Relaxed surfaces of CeEuAu2Bi2O12YCa (P1)

Miller indices refer to the conventional cell with roughly a = 3.8 Å, b = 5.6 Å, c = 13.7 Å, alpha = 89.4°, beta = 102.6°, gamma = 89.7°. A slab's termination, or an adsorbate's site, needn't be the most stable one. Unless it was free, the lattice is the bulk crystal's, which may come from another functional.

A (001) slab (2 Au, 2 Bi, 1 Ca, 1 Ce, 1 Eu, 12 O and 1 Y atoms, net moment 6.1 μB), relaxed in PBEsol with the first 7 atoms held:
20
Lattice="3.7609 0 0 0.028 5.5648 0 0 0 27.3747" pbc="T T F"
Au 0.282 0.386 11.133
O 3.359 2.043 11.98
O 3.392 4.82 12.618
Bi 1.409 3.262 12.956
O 1.385 1.726 14.465
O 1.457 4.541 14.695
Y 3.312 0.302 14.838
O 2.917 1.459 7.803
O 2.904 4.48 7.862
Ce 1.051 0.192 7.995
Eu 2.926 2.986 9.56
O 1.062 1.587 9.758
O 1.026 4.424 10.004
Ca 1.426 2.952 16.435
O 3.314 1.536 16.65
O 3.303 4.299 17.416
Au 2.473 0.466 18.094
O 1.733 2.186 18.754
Bi 3.397 3.474 19.437
O 1.735 4.891 19.553

A (100) slab (6 Au, 6 Bi, 3 Ca, 3 Ce, 3 Eu, 36 O and 3 Y atoms, net moment 18.4 μB), relaxed in PBEsol with the first 24 atoms held:
60
Lattice="5.5648 0 0 0.2126 13.8432 0 0 0 27.384" pbc="T T F"
O 1.521 5.628 11.788
O 4.335 5.841 11.891
O 1.657 12.635 11.894
O 4.453 12.688 11.912
Ca 2.877 7.507 12.226
Eu 2.828 0.703 12.298
O 1.847 2.797 13.22
O 1.588 10.266 13.349
O 4.624 3.418 13.367
O 4.485 10.369 13.355
Au 0.194 1.828 13.728
Ce 0.267 12.291 13.749
Y 0.106 5.604 13.758
Au 0.193 8.869 13.751
O 1.478 7.429 14.125
O 4.343 7.56 14.144
O 1.383 0.294 14.16
O 4.239 0.574 14.172
Bi 3.075 3.389 15.184
Bi 3.048 10.162 15.158
O 1.54 4.872 15.472
O 4.354 5.084 15.575
O 1.675 11.878 15.578
O 4.472 11.931 15.596
Bi 3.02 11.833 8.008
O 1.685 13.458 8.295
O 4.331 13.475 8.404
Eu 2.781 1.53 8.77
O 1.79 3.65 9.425
O 4.623 4.287 9.605
O 1.604 11.086 9.583
O 4.456 11.105 9.59
Au 0.168 2.699 10.019
Au 0.223 9.554 9.958
Ce 0.257 13.109 10.022
Y 0.108 6.3 10.304
O 1.473 8.122 10.404
O 4.459 8.197 10.409
O 1.339 1.143 10.5
O 4.188 1.479 10.529
Bi 3.063 4.116 11.387
Bi 3.04 10.929 11.472
Ca 2.905 6.779 15.874
Eu 3.098 13.759 16.086
O 2.017 1.911 16.991
O 4.733 2.615 17.134
O 1.545 9.766 17.269
O 4.472 9.841 17.287
Y 0.184 4.944 17.393
Ce 0.278 11.551 17.368
Au 0.311 0.983 17.462
Au 0.188 8.329 17.488
O 1.465 6.842 17.7
O 4.414 6.897 17.668
O 4.595 13.561 17.802
O 1.642 13.246 17.868
O 1.935 4.272 18.534
Bi 3.322 2.78 18.859
Ca 3.017 6.115 19.137
O 4.523 4.484 19.217
